Tetragonal Nb4CuIn from first principles

This crystal was modelled from Ta4CuGa (I422; itself a constructed crystal) by replacing Ta by Nb, then replacing Ga by In.

Our DFT code relaxed the cell in r2SCAN, with our DFT code's soft PAW datasets, plane waves to 500 eV, Gaussian smearing of 0.1 eV. A copy was also relaxed with the hybrid HSE06 (our DFT code), PBEsol (our DFT code) and the machine-learned potential SevenNet-0.

Computing times, on virtual CPUs of a shared AMD EPYC server
Method | k-points | One run
r2SCAN (our DFT code) | 8×8×8 | 42 s on 1 CPU
PBEsol (our DFT code) | 8×8×8 | 47 s on 1 CPU
SCAN (GPAW) | 8×8×8 | not given
SCAN+rVV10 (VASP) | 8×8×8 | not given
HSE06 (our DFT code) | 7×7×7 | 64 s on 4 CPUs
SevenNet-0 | n/a | under 1 s on 1 CPU
PBEsol+DMFT (w2dynamics) | 10×10×10 | not given
One run is the wall time to compute the 6-atom cell from scratch, at fixed geometry with those k-points, plus any analysis of its bands, orbitals and charges, which differs between methods. DMFT's k-points and times are for primitive cells, which can have fewer atoms, and one run covers its bands and all the iterations of its loop.

HSE06 tends to make a metal's bands too wide and its moments too large, so a GGA is often nearer to measurement. The density of states is a broadened average over interpolated bands, and can be 20% or more from the value at the Fermi level itself.

{"space_group": "I422 (No. 97)", "abc_angstrom": [6.413, 6.413, 5.205], "angles": [90, 90, 90], "sites": [["Cu", "2a", 0, 0, 0], ["In", "2b", 0, 0, 0.5], ["Nb", "8j", 0.1484, 0.3516, 0.25]]}

At 0 K, r2SCAN finds no imaginary vibration at the zone centre. In r2SCAN it is unstable against its elements.

Property | Method and value
Formation energy (eV/atom) | r2SCAN gives 0.180, HSE06 gives 0.221, PBEsol gives 0.204, SevenNet-0 gives 0.158
Volume per atom (Å³) | r2SCAN gives 17.84, HSE06 gives 17.70, PBEsol gives 17.41, SevenNet-0 gives 17.73
Bulk modulus (GPa) | HSE06 gives 170, PBEsol gives 171, SevenNet-0 gives 169
Density of states at E_F (states/eV per atom) | r2SCAN gives 0.80, HSE06 gives 0.63, PBEsol gives 0.85
Shear modulus (GPa) | PBEsol gives 71, SevenNet-0 gives 32
Debye temperature from elasticity (K) | PBEsol gives 366, SevenNet-0 gives 249
Highest phonon at Γ (cm⁻¹) | r2SCAN gives 279, PBEsol gives 285, SevenNet-0 gives 219

It has no band gap in r2SCAN, and the states at the Fermi level are mainly Nb d. It has none in HSE06 either. Dynamical mean-field theory (PBEsol+DMFT in w2dynamics; U = 3 eV and J = 0.48 eV on Nb d) describes the paramagnet at 600 K. Such results depend on U and J. The paramagnet is a Fermi liquid. It has a mass enhancement of 1.1 and no large unscreened d moment.